Relaxed surfaces of MgAu14Ga (P4/mmm)

Miller indices refer to the conventional cell with roughly a = 6.0 Å, c = 8.0 Å. A slab's termination, or an adsorbate's site, needn't be the most stable one. Unless it was free, the lattice is the bulk crystal's, which may come from another functional.

A (101) slab (28 Au, 2 Ga and 2 Mg atoms), relaxed in RPBE with the first 16 atoms held:
32
Lattice="5.9361 0 0 0 10.2374 0 0 0 21.6209" pbc="T T F"
Au 1.5 0.786 5.891
Au 4.436 0.786 5.891
Au 0 3.366 5.895
Au 2.968 3.382 5.921
Au 1.472 5.975 5.891
Au 4.464 5.975 5.891
Au 0 8.468 5.886
Ga 2.968 8.517 5.911
Au 1.483 9.322 8.33
Au 4.453 9.322 8.33
Au 0 1.677 8.352
Au 2.968 1.677 8.352
Au 1.483 4.269 8.375
Au 4.453 4.269 8.375
Mg 0 6.795 8.352
Au 2.968 6.795 8.352
Au 1.479 7.589 10.75
Au 4.457 7.589 10.75
Au 0 10.201 10.736
Au 2.968 10.2 10.748
Au 1.486 2.561 10.776
Au 4.45 2.561 10.776
Au 0 5.08 10.766
Ga 2.968 5.059 10.828
Au 1.471 0.824 13.209
Au 4.465 0.824 13.209
Mg 0 3.336 13.224
Au 0 8.472 13.197
Au 2.968 8.468 13.204
Au 2.968 3.365 13.276
Au 1.486 5.86 13.256
Au 4.45 5.86 13.256

A (101) slab (28 Au, 2 Ga and 2 Mg atoms), relaxed in RPBE with the first 16 atoms held:
32
Lattice="5.9361 0 0 0 10.2374 0 0 0 21.6209" pbc="T T F"
Au 1.471 0.832 5.888
Au 4.465 0.832 5.888
Mg 0 3.354 5.894
Au 2.968 3.387 5.866
Au 1.488 5.878 5.885
Au 4.448 5.878 5.885
Au 0 8.476 5.907
Au 2.968 8.481 5.897
Au 1.483 2.547 8.326
Au 4.453 2.547 8.326
Au 0 5.074 8.351
Ga 2.968 5.074 8.351
Au 1.483 7.602 8.375
Au 4.453 7.602 8.375
Au 0 10.193 8.351
Au 2.968 10.193 8.351
Au 2.968 1.669 10.743
Au 1.485 4.284 10.74
Au 4.451 4.284 10.74
Au 0 1.668 10.758
Au 2.968 6.801 10.767
Au 1.475 9.31 10.752
Au 4.461 9.31 10.752
Mg 0 6.801 10.863
Au 1.503 0.788 13.202
Au 4.433 0.788 13.202
Au 0 3.378 13.204
Au 2.968 3.387 13.193
Au 0 8.481 13.247
Ga 2.968 8.528 13.214
Au 1.481 5.982 13.26
Au 4.455 5.982 13.26

A (101) slab with O added as an adsorbate (56 Au, 4 Ga, 4 Mg and 1 O atoms), relaxed in RPBE with the first 32 atoms held:
65
Lattice="5.9361 10.2374 0 -5.9361 10.2374 0 0 0 21.6209" pbc="T T F"
Mg 0 3.354 5.894
Au -1.488 5.878 5.885
Au 1.488 5.878 5.885
Au -2.968 8.481 5.897
Au 0 8.476 5.907
Au 2.968 8.481 5.897
Au -4.465 11.069 5.888
Au -1.471 11.069 5.888
Au 1.471 11.069 5.888
Au 4.465 11.069 5.888
Au -2.968 13.625 5.866
Mg 0 13.591 5.894
Au 2.968 13.625 5.866
Au -1.488 16.116 5.885
Au 1.488 16.116 5.885
Au 0 18.713 5.907
Au -4.453 12.784 8.326
Au -1.483 12.784 8.326
Au 1.483 12.784 8.326
Au 4.453 12.784 8.326
Au 0 5.074 8.351
Au -1.483 7.602 8.375
Au 1.483 7.602 8.375
Au -2.968 10.193 8.351
Au 0 10.193 8.351
Au 2.968 10.193 8.351
Ga -2.968 15.312 8.351
Au 0 15.312 8.351
Ga 2.968 15.312 8.351
Au -1.483 17.839 8.375
Au 1.483 17.839 8.375
Au 0 20.431 8.351
Au -1.481 4.316 10.738
Au 1.487 4.284 10.718
Au 2.962 6.799 10.739
Au -4.429 9.302 10.735
Au 1.453 9.316 10.746
Au -2.979 11.935 10.71
Au 0.024 11.926 10.723
Au 2.998 11.897 10.721
Au 1.522 14.531 10.696
Au 0.005 1.64 10.753
Au -2.956 6.836 10.848
Au -1.477 9.316 10.81
Au 4.474 9.296 10.764
Au -1.47 14.547 10.752
Mg -0.003 17.053 10.834
Mg -0.003 6.819 10.868
Au -1.471 11.167 13.119
Au -0.034 3.325 13.196
Au 1.477 5.917 13.227
Au 4.437 10.943 13.247
Au 1.519 11.151 13.215
Au 2.946 13.58 13.172
Au -2.971 13.691 13.186
Au -0.047 13.66 13.22
Au 1.334 16.127 13.165
Au -1.484 5.768 13.288
Au 0.321 8.556 13.319
Ga 2.986 8.645 13.263
Ga -3.059 8.922 13.309
Au -4.441 11.16 13.29
Au -1.567 16.479 13.289
Au 0.209 18.751 13.293
O -1.772 7.833 14.061

A (101) slab with O added as an adsorbate (56 Au, 4 Ga, 4 Mg and 1 O atoms), relaxed in RPBE with the first 32 atoms held:
65
Lattice="5.9361 10.2374 0 -5.9361 10.2374 0 0 0 21.6209" pbc="T T F"
Au 0 3.366 5.895
Au -1.472 5.975 5.891
Au 1.472 5.975 5.891
Ga -2.968 8.517 5.911
Au 0 8.468 5.886
Ga 2.968 8.517 5.911
Au -4.436 11.024 5.891
Au -1.5 11.024 5.891
Au 1.5 11.024 5.891
Au 4.436 11.024 5.891
Au -2.968 13.619 5.921
Au 0 13.604 5.895
Au 2.968 13.619 5.921
Au -1.472 16.213 5.891
Au 1.472 16.213 5.891
Au 0 18.706 5.886
Au -4.453 9.322 8.33
Au -1.483 9.322 8.33
Au 1.483 9.322 8.33
Au 4.453 9.322 8.33
Au 0 1.677 8.352
Au -1.483 4.269 8.375
Au 1.483 4.269 8.375
Au -2.968 6.795 8.352
Mg 0 6.795 8.352
Au 2.968 6.795 8.352
Au -2.968 11.914 8.352
Au 0 11.914 8.352
Au 2.968 11.914 8.352
Au -1.483 14.507 8.375
Au 1.483 14.507 8.375
Mg 0 17.033 8.352
Au -1.463 7.577 10.73
Au 1.464 7.579 10.73
Au 0.001 10.147 10.708
Au -1.469 12.761 10.745
Au 1.472 12.764 10.745
Ga -2.982 15.309 10.716
Ga 2.983 15.309 10.721
Au -1.491 17.822 10.733
Au 1.491 17.822 10.733
Au -1.466 2.546 10.804
Au 1.465 2.541 10.803
Au 0.003 5.035 10.812
Au -2.992 10.209 10.777
Au 2.992 10.212 10.779
Au 0 15.309 10.776
Au -0.002 20.438 10.765
Au -2.874 13.761 13.079
Au 2.872 13.755 13.089
Au 0.001 18.673 13.138
Au -2.93 8.468 13.218
Au 2.932 8.47 13.218
Au -1.408 11.063 13.196
Au 1.408 11.063 13.199
Mg 0 13.602 13.217
Au -1.486 5.929 13.277
Au 1.486 5.934 13.278
Au 0 8.468 13.258
Au -4.238 11.013 13.264
Au 4.239 11.017 13.265
Au -1.458 16.184 13.313
Au 1.46 16.182 13.313
Mg 0.003 3.487 13.375
O 0.003 1.74 14.192

A (101) slab (56 Au, 4 Ga and 4 Mg atoms), relaxed in RPBE with the first 32 atoms held:
64
Lattice="5.9361 10.2374 0 -5.9361 10.2374 0 0 0 21.6209" pbc="T T F"
Mg 0 3.354 5.894
Au -1.488 5.878 5.885
Au 1.488 5.878 5.885
Au -2.968 8.481 5.897
Au 0 8.476 5.907
Au 2.968 8.481 5.897
Au -4.465 11.069 5.888
Au -1.471 11.069 5.888
Au 1.471 11.069 5.888
Au 4.465 11.069 5.888
Au -2.968 13.625 5.866
Mg 0 13.591 5.894
Au 2.968 13.625 5.866
Au -1.488 16.116 5.885
Au 1.488 16.116 5.885
Au 0 18.713 5.907
Au -4.453 12.784 8.326
Au -1.483 12.784 8.326
Au 1.483 12.784 8.326
Au 4.453 12.784 8.326
Au 0 5.074 8.351
Au -1.483 7.602 8.375
Au 1.483 7.602 8.375
Au -2.968 10.193 8.351
Au 0 10.193 8.351
Au 2.968 10.193 8.351
Ga -2.968 15.312 8.351
Au 0 15.312 8.351
Ga 2.968 15.312 8.351
Au -1.483 17.839 8.375
Au 1.483 17.839 8.375
Au 0 20.431 8.351
Au -1.488 4.287 10.737
Au 1.485 4.284 10.735
Au -4.461 9.307 10.743
Au -1.471 9.302 10.747
Au 1.474 9.305 10.744
Au 4.466 9.3 10.748
Au -2.967 11.906 10.737
Au 2.969 11.904 10.737
Au -1.487 14.525 10.737
Au 1.486 14.522 10.734
Au -0.002 1.667 10.753
Au -2.97 6.796 10.761
Au 2.966 6.796 10.76
Au -0.001 11.905 10.753
Mg 0 6.798 10.858
Mg 0.001 17.036 10.858
Au -0.012 3.378 13.189
Ga -2.962 8.513 13.249
Ga 2.971 8.511 13.245
Au -4.432 11.021 13.205
Au -1.507 11 13.206
Au 1.503 11.018 13.205
Au 4.428 10.996 13.207
Au -2.972 13.617 13.172
Au -0.011 13.617 13.188
Au 2.964 13.614 13.173
Au -1.485 6.007 13.262
Au 1.474 5.983 13.26
Au 0.021 8.489 13.262
Au -1.484 16.25 13.263
Au 1.475 16.217 13.261
Au 0.031 18.727 13.26

A (101) slab with OH added as an adsorbate (56 Au, 4 Ga, 1 H, 4 Mg and 1 O atoms), relaxed in RPBE with the first 32 atoms held:
66
Lattice="5.9361 10.2374 0 -5.9361 10.2374 0 0 0 21.6209" pbc="T T F"
Mg 0 3.354 5.894
Au -1.488 5.878 5.885
Au 1.488 5.878 5.885
Au -2.968 8.481 5.897
Au 0 8.476 5.907
Au 2.968 8.481 5.897
Au -4.465 11.069 5.888
Au -1.471 11.069 5.888
Au 1.471 11.069 5.888
Au 4.465 11.069 5.888
Au -2.968 13.625 5.866
Mg 0 13.591 5.894
Au 2.968 13.625 5.866
Au -1.488 16.116 5.885
Au 1.488 16.116 5.885
Au 0 18.713 5.907
Au -4.453 12.784 8.326
Au -1.483 12.784 8.326
Au 1.483 12.784 8.326
Au 4.453 12.784 8.326
Au 0 5.074 8.351
Au -1.483 7.602 8.375
Au 1.483 7.602 8.375
Au -2.968 10.193 8.351
Au 0 10.193 8.351
Au 2.968 10.193 8.351
Ga -2.968 15.312 8.351
Au 0 15.312 8.351
Ga 2.968 15.312 8.351
Au -1.483 17.839 8.375
Au 1.483 17.839 8.375
Au 0 20.431 8.351
Au 0.007 1.69 10.722
Au -1.464 4.336 10.747
Au 1.509 4.286 10.708
Au -1.465 9.301 10.729
Au 1.472 9.32 10.74
Au 4.463 9.355 10.708
Au -2.936 11.875 10.746
Au 2.977 11.94 10.727
Au -1.485 14.512 10.713
Au 1.5 14.524 10.711
Au -2.954 6.84 10.807
Au 2.993 6.828 10.787
Au -4.435 9.297 10.817
Au -0.007 11.884 10.776
Mg 0.014 17.049 10.818
Mg 0.01 6.825 10.864
Au -4.469 11.096 13.13
Au -0.022 3.452 13.202
Au 1.513 5.915 13.201
Au 4.486 11.119 13.213
Au 1.565 11.158 13.21
Au -2.941 13.588 13.166
Au -0.021 13.581 13.184
Au 2.981 13.704 13.175
Au -1.451 16.154 13.226
Au 1.451 16.244 13.194
Au -0.142 18.701 13.171
Au -1.533 6.096 13.314
Au 0.34 8.522 13.315
Ga 3.043 8.74 13.262
Au -1.546 10.86 13.258
Ga -2.026 8.511 14.364
O -2.959 8.553 15.932
H -3.278 7.673 16.196

A (101) slab with OH added as an adsorbate (56 Au, 4 Ga, 1 H, 4 Mg and 1 O atoms), relaxed in RPBE with the first 32 atoms held:
66
Lattice="5.9361 10.2374 0 -5.9361 10.2374 0 0 0 21.6209" pbc="T T F"
Au 0 3.366 5.895
Au -1.472 5.975 5.891
Au 1.472 5.975 5.891
Ga -2.968 8.517 5.911
Au 0 8.468 5.886
Ga 2.968 8.517 5.911
Au -4.436 11.024 5.891
Au -1.5 11.024 5.891
Au 1.5 11.024 5.891
Au 4.436 11.024 5.891
Au -2.968 13.619 5.921
Au 0 13.604 5.895
Au 2.968 13.619 5.921
Au -1.472 16.213 5.891
Au 1.472 16.213 5.891
Au 0 18.706 5.886
Au -4.453 9.322 8.33
Au -1.483 9.322 8.33
Au 1.483 9.322 8.33
Au 4.453 9.322 8.33
Au 0 1.677 8.352
Au -1.483 4.269 8.375
Au 1.483 4.269 8.375
Au -2.968 6.795 8.352
Mg 0 6.795 8.352
Au 2.968 6.795 8.352
Au -2.968 11.914 8.352
Au 0 11.914 8.352
Au 2.968 11.914 8.352
Au -1.483 14.507 8.375
Au 1.483 14.507 8.375
Mg 0 17.033 8.352
Ga 2.92 15.251 10.65
Au -1.436 7.659 10.7
Au -2.979 10.208 10.735
Au 0.016 10.222 10.734
Au 2.963 10.207 10.733
Au -1.474 12.768 10.721
Au -1.453 17.845 10.719
Au 1.49 17.822 10.749
Au -0.007 20.447 10.726
Au -1.49 2.578 10.81
Au 1.464 2.571 10.818
Au 1.491 7.577 10.763
Au 1.464 12.788 10.767
Au -0.005 15.319 10.763
Au 0.014 5.059 10.859
Ga 2.93 5.073 10.855
Au -1.843 5.89 12.925
Au -2.815 13.59 13.15
Au 1.509 6.085 13.247
Au -3.036 8.502 13.232
Au -0.067 8.534 13.186
Au 2.966 8.528 13.217
Au -4.476 11.037 13.187
Au 4.423 11.033 13.212
Mg -0.015 13.571 13.24
Au -1.514 16.148 13.249
Au -0.035 18.724 13.235
Au -1.499 11.035 13.263
Au 1.431 11.064 13.267
Au 2.855 13.57 13.26
Mg -0.121 3.248 13.376
Au 1.312 16.112 13.36
O 0.547 4.453 14.717
H 1.142 4.298 15.463

A (101) slab (56 Au, 4 Ga and 4 Mg atoms), relaxed in RPBE with the first 32 atoms held:
64
Lattice="5.9361 10.2374 0 -5.9361 10.2374 0 0 0 21.6209" pbc="T T F"
Au 0 3.366 5.895
Au -1.472 5.975 5.891
Au 1.472 5.975 5.891
Ga -2.968 8.517 5.911
Au 0 8.468 5.886
Ga 2.968 8.517 5.911
Au -4.436 11.024 5.891
Au -1.5 11.024 5.891
Au 1.5 11.024 5.891
Au 4.436 11.024 5.891
Au -2.968 13.619 5.921
Au 0 13.604 5.895
Au 2.968 13.619 5.921
Au -1.472 16.213 5.891
Au 1.472 16.213 5.891
Au 0 18.706 5.886
Au -4.453 9.322 8.33
Au -1.483 9.322 8.33
Au 1.483 9.322 8.33
Au 4.453 9.322 8.33
Au 0 1.677 8.352
Au -1.483 4.269 8.375
Au 1.483 4.269 8.375
Au -2.968 6.795 8.352
Mg 0 6.795 8.352
Au 2.968 6.795 8.352
Au -2.968 11.914 8.352
Au 0 11.914 8.352
Au 2.968 11.914 8.352
Au -1.483 14.507 8.375
Au 1.483 14.507 8.375
Mg 0 17.033 8.352
Au -1.475 7.604 10.738
Au 1.472 7.606 10.739
Au -0.001 10.211 10.735
Au -1.48 17.838 10.743
Au 1.479 17.835 10.743
Au -0.002 20.435 10.736
Au -1.485 2.56 10.766
Au 1.479 2.552 10.766
Au 0.005 5.079 10.768
Au -2.97 10.206 10.754
Au 2.967 10.208 10.754
Au -1.487 12.8 10.766
Au 1.482 12.801 10.766
Ga -2.969 15.297 10.805
Au -0.004 15.319 10.769
Ga 2.964 15.295 10.818
Mg -0.001 3.351 13.212
Au -1.491 5.878 13.235
Au 1.484 5.881 13.243
Au -2.969 8.489 13.211
Au -0.001 8.487 13.21
Au 2.966 8.488 13.211
Au -4.47 11.079 13.227
Au -1.471 11.082 13.226
Au 1.467 11.081 13.229
Au 4.469 11.079 13.227
Au -2.973 13.62 13.25
Mg 0 13.588 13.217
Au -0.001 18.718 13.215
Au 2.967 13.614 13.261
Au -1.483 16.115 13.253
Au 1.476 16.115 13.258

A (101) slab with O added as an adsorbate (28 Au, 2 Ga, 2 Mg and 1 O atoms), relaxed in RPBE with the first 16 atoms held:
33
Lattice="5.9361 0 0 0 10.2374 0 0 0 21.6209" pbc="T T F"
Au 1.5 0.786 5.891
Au 4.436 0.786 5.891
Au 0 3.366 5.895
Au 2.968 3.382 5.921
Au 1.472 5.975 5.891
Au 4.464 5.975 5.891
Au 0 8.468 5.886
Ga 2.968 8.517 5.911
Au 1.483 9.322 8.33
Au 4.453 9.322 8.33
Au 0 1.677 8.352
Au 2.968 1.677 8.352
Au 1.483 4.269 8.375
Au 4.453 4.269 8.375
Mg 0 6.795 8.352
Au 2.968 6.795 8.352
Au 2.958 0.001 10.716
Au 5.93 0.026 10.705
Ga 3.016 5.005 10.666
Au 1.41 7.679 10.695
Au 4.468 2.545 10.815
Au 5.829 5.08 10.813
Au 4.405 7.57 10.786
Au 1.512 2.669 10.873
Au 1.711 5.852 12.881
Au 4.442 0.745 13.174
Au 1.437 0.783 13.213
Au 2.959 8.497 13.199
Au 0.039 8.56 13.17
Au 2.851 3.179 13.433
Mg 0.078 3.286 13.42
Au 4.603 6.169 13.425
O 4.555 4.207 14.284

A (101) slab (28 Au, 2 Ga and 2 Mg atoms), relaxed in RPBE with the first 16 atoms held:
32
Lattice="5.9361 0 0 0 10.2374 0 0 0 21.6209" pbc="T T F"
Au 1.5 0.786 5.891
Au 4.436 0.786 5.891
Au 0 3.366 5.895
Au 2.968 3.382 5.921
Au 1.472 5.975 5.891
Au 4.464 5.975 5.891
Au 0 8.468 5.886
Ga 2.968 8.517 5.911
Au 1.483 9.322 8.33
Au 4.453 9.322 8.33
Au 0 1.677 8.352
Au 2.968 1.677 8.352
Au 1.483 4.269 8.375
Au 4.453 4.269 8.375
Mg 0 6.795 8.352
Au 2.968 6.795 8.352
Au 1.484 7.604 10.744
Au 4.456 7.613 10.744
Au 0.007 10.236 10.744
Au 1.492 2.594 10.778
Au 4.453 2.575 10.774
Au 5.918 5.097 10.767
Au 2.971 10.231 10.751
Ga 2.965 5.045 10.892
Au 1.472 0.864 13.231
Au 4.467 0.861 13.237
Mg 5.927 3.364 13.236
Au 1.494 5.883 13.245
Au 0.001 8.5 13.178
Au 2.971 8.511 13.194
Au 2.969 3.374 13.33
Au 4.45 5.888 13.264
